Relaxed surfaces of Ti3GaN (Cmcm)

Miller indices refer to the conventional cell with roughly a = 3.1 Å, b = 10.7 Å, c = 8.3 Å. A slab's termination, or an adsorbate's site, needn't be the most stable one. Unless it was free, the lattice is the bulk crystal's, which may come from another functional.

A (001) slab (2 Ga, 2 N and 6 Ti atoms), relaxed in RPBE with the first 5 atoms held:
10
Lattice="3.1227 0 0 1.5614 5.377 0 0 0 21.3218" pbc="T T F"
Ti 1.561 1.359 6.195
N 3.123 0.03 6.337
Ti 3.123 4.086 6.788
Ti 3.123 0.433 8.533
Ga 1.561 2.659 8.533
Ti 3.123 4.035 10.302
N 3.123 0.008 10.596
Ti 1.561 1.368 10.986
Ti 1.561 4.928 12.599
Ga 3.123 2.685 12.894

A (001) slab (2 Ga, 2 N and 6 Ti atoms), relaxed in RPBE with the first 5 atoms held:
10
Lattice="3.1227 0 0 1.5614 5.377 0 0 0 21.3218" pbc="T T F"
Ga 3.123 2.67 5.941
Ti 1.561 4.913 6.206
Ti 1.561 1.341 7.856
N 0 0 8.194
Ti 3.123 4.036 8.533
Ti 3.123 0.401 10.29
Ga 1.561 2.663 10.297
Ti 3.123 4.073 12.05
N 3.123 0.018 12.495
Ti 1.561 1.346 12.626

A (001) slab with CO added as an adsorbate (1 C, 4 Ga, 4 N, 1 O and 12 Ti atoms), relaxed in RPBE with the first 10 atoms held:
22
Lattice="1.5614 5.377 0 -6.2454 0 0 0 0 21.3218" pbc="T T F"
Ga -3.123 2.67 5.941
Ga 0 2.67 5.941
Ti -4.684 4.913 6.206
Ti -1.561 4.913 6.206
Ti -4.684 1.341 7.856
Ti -1.561 1.341 7.856
N -3.123 0 8.194
N 0 0 8.194
Ti -3.123 4.036 8.533
Ti 0 4.036 8.533
Ti -0.02 0.384 10.247
Ti -3.111 0.456 10.298
Ga -4.722 2.668 10.316
Ga -1.524 2.671 10.301
Ti -3.09 4.115 11.978
Ti -0.028 4.03 12.19
N -3.147 0.109 12.439
N -4.693 5.327 12.371
Ti -4.836 1.374 12.733
Ti -1.489 1.375 12.665
C 0.105 2.47 13.667
O -1.022 3.128 13.908

A (001) slab with CO added as an adsorbate (1 C, 4 Ga, 4 N, 1 O and 12 Ti atoms), relaxed in RPBE with the first 10 atoms held:
22
Lattice="1.5614 5.377 0 -6.2454 0 0 0 0 21.3218" pbc="T T F"
Ga -3.123 2.67 5.941
Ga 0 2.67 5.941
Ti -4.684 4.913 6.206
Ti -1.561 4.913 6.206
Ti -4.684 1.341 7.856
Ti -1.561 1.341 7.856
N -3.123 0 8.194
N 0 0 8.194
Ti -3.123 4.036 8.533
Ti 0 4.036 8.533
Ti -3.145 0.425 10.282
Ti 0.018 0.364 10.297
Ga -1.561 2.647 10.254
Ga -4.689 2.691 10.35
Ti -0.064 4.03 12.132
Ti -2.952 3.984 12.241
N -3.172 0.192 12.403
N -4.677 5.295 12.476
Ti -1.555 1.298 12.583
Ti -4.845 1.321 12.681
C -1.618 3.126 13.476
O -0.337 2.632 13.734

A (130) slab (10 Ga, 10 N and 30 Ti atoms), relaxed in r2SCAN:
50
Lattice="7.0426 0 0 0 8.2627 0 0 0 25.1316" pbc="T T F"
Ga 1.958 6.197 7.324
Ti 6.956 4.461 7.739
Ti 6.956 7.933 7.739
Ti 4.611 6.197 7.771
N 5.005 0.027 7.876
N 5.005 4.105 7.876
Ga 0.986 2.066 8.1
Ti 3.041 0.358 8.242
Ti 3.041 3.773 8.242
Ti 5.367 2.066 8.392
Ga 0.016 6.197 9.683
Ti 2.69 6.197 9.932
Ti 5.012 4.481 10.005
Ti 5.012 7.913 10.005
N 2.964 0.018 10.244
N 2.964 4.114 10.244
Ti 0.937 0.395 10.445
Ti 0.937 3.736 10.445
Ti 3.352 2.066 10.495
Ga 5.956 2.066 10.902
Ga 4.969 6.197 12.04
Ti 2.934 4.454 12.257
Ti 0.61 6.197 12.281
Ti 2.934 7.94 12.257
N 0.936 0 12.566
N 0.936 4.131 12.566
Ti 5.981 0.323 12.875
Ti 1.261 2.066 12.851
Ti 5.981 3.809 12.875
Ga 3.946 2.066 13.092
Ga 2.958 6.197 14.23
Ti 5.562 6.197 14.636
Ti 0.935 4.526 14.686
Ti 0.935 7.868 14.686
N 5.951 4.149 14.888
N 5.951 8.245 14.888
Ti 3.902 0.349 15.126
Ti 3.902 3.782 15.126
Ti 6.225 2.066 15.199
Ga 1.856 2.066 15.449
Ti 3.548 6.197 16.74
Ti 5.873 4.49 16.89
Ti 5.873 7.905 16.89
Ga 0.886 6.197 17.031
N 3.91 4.158 17.255
N 3.91 8.236 17.255
Ti 1.959 0.33 17.392
Ti 4.303 2.066 17.36
Ti 1.959 3.801 17.392
Ga 6.957 2.066 17.808

A (001) slab (4 Ga, 4 N and 12 Ti atoms), relaxed in r2SCAN with the first 7 atoms held:
20
Lattice="3.0914 0 0 1.5457 5.3005 0 0 0 29.5026" pbc="T T F"
Ti 3.091 3.97 13.204
N 0 0 13.547
Ti 1.546 1.331 13.89
Ga 3.091 2.68 15.613
Ti 1.546 4.86 15.613
Ti 1.546 1.331 17.336
N 0 0 17.678
Ga 3.091 2.665 7.215
Ti 1.546 4.866 7.46
Ti 1.546 1.361 9.049
N 3.091 0.008 9.442
Ti 3.091 3.972 9.753
Ti 3.091 0.44 11.48
Ga 1.546 2.615 11.48
Ti 3.091 3.97 18.007
Ti 3.091 0.434 19.745
Ga 1.546 2.645 19.748
Ti 3.091 4.014 21.471
N 3.091 0.032 21.91
Ti 1.546 1.349 22.06

A (010) slab (6 Ga, 6 N and 18 Ti atoms), relaxed in r2SCAN with the first 10 atoms held:
30
Lattice="3.0914 0 0 0 8.2627 0 0 0 29.3111" pbc="T T F"
Ga 0 2.066 12.709
Ga 1.546 6.197 12.65
Ti 0 4.474 13.999
Ti 0 7.92 13.999
Ti 1.546 2.066 14.889
N 1.546 0 15.33
N 1.546 4.131 15.33
Ti 1.546 6.197 15.771
Ti 0 0.343 16.661
Ti 0 3.789 16.661
Ga 0 6.197 7.349
Ga 1.546 2.066 7.536
Ti 1.546 4.508 8.692
Ti 1.546 7.886 8.692
Ti 0 2.066 9.629
N 0 4.135 10.013
N 0 8.259 10.013
Ti 0 6.197 10.481
Ti 1.546 0.332 11.359
Ti 1.546 3.8 11.359
Ga 1.546 2.066 17.978
Ga 0 6.197 17.961
Ti 1.546 4.475 19.316
Ti 1.546 7.92 19.316
Ti 0 2.066 20.132
N 0 0.012 20.674
N 0 4.119 20.674
Ti 0 6.197 21.038
Ti 1.546 0.514 21.878
Ti 1.546 3.617 21.878

A (011) slab (8 Ga, 8 N and 24 Ti atoms), relaxed in r2SCAN:
40
Lattice="3.0914 0 0 0 13.4407 0 0 0 27.1922" pbc="T T F"
Ti 0 12.457 7.489
Ti 1.546 10.134 7.653
Ti 0 2.89 8.371
Ga 1.546 0.78 8.649
N 1.546 4.183 8.648
Ga 1.546 7.623 8.668
N 0 10.881 8.752
Ti 0 5.443 9.196
Ti 1.546 11.754 9.827
Ti 0 9.305 10.101
Ti 1.546 3.294 10.636
Ti 0 0.808 10.852
Ti 1.546 7.102 11.381
N 1.546 1.653 11.947
Ga 0 4.997 11.948
N 0 8.349 11.977
Ga 0 11.747 12.01
Ti 1.546 9.607 12.521
Ti 0 2.488 13.051
Ti 1.546 0.045 13.329
Ti 0 7.417 13.863
Ti 1.546 4.974 14.141
Ti 0 11.295 14.671
Ga 1.546 2.465 15.244
N 0 5.809 15.246
Ga 1.546 9.156 15.182
N 1.546 12.553 15.215
Ti 0 0.36 15.812
Ti 1.546 6.654 16.341
Ti 0 4.168 16.556
Ti 1.546 11.598 17.091
Ti 0 9.148 17.366
Ti 1.546 2.019 17.996
N 1.546 10.022 18.44
N 0 3.279 18.544
Ga 0 6.682 18.543
Ga 0 13.28 18.524
Ti 1.546 4.572 18.822
Ti 0 10.769 19.539
Ti 1.546 8.446 19.703
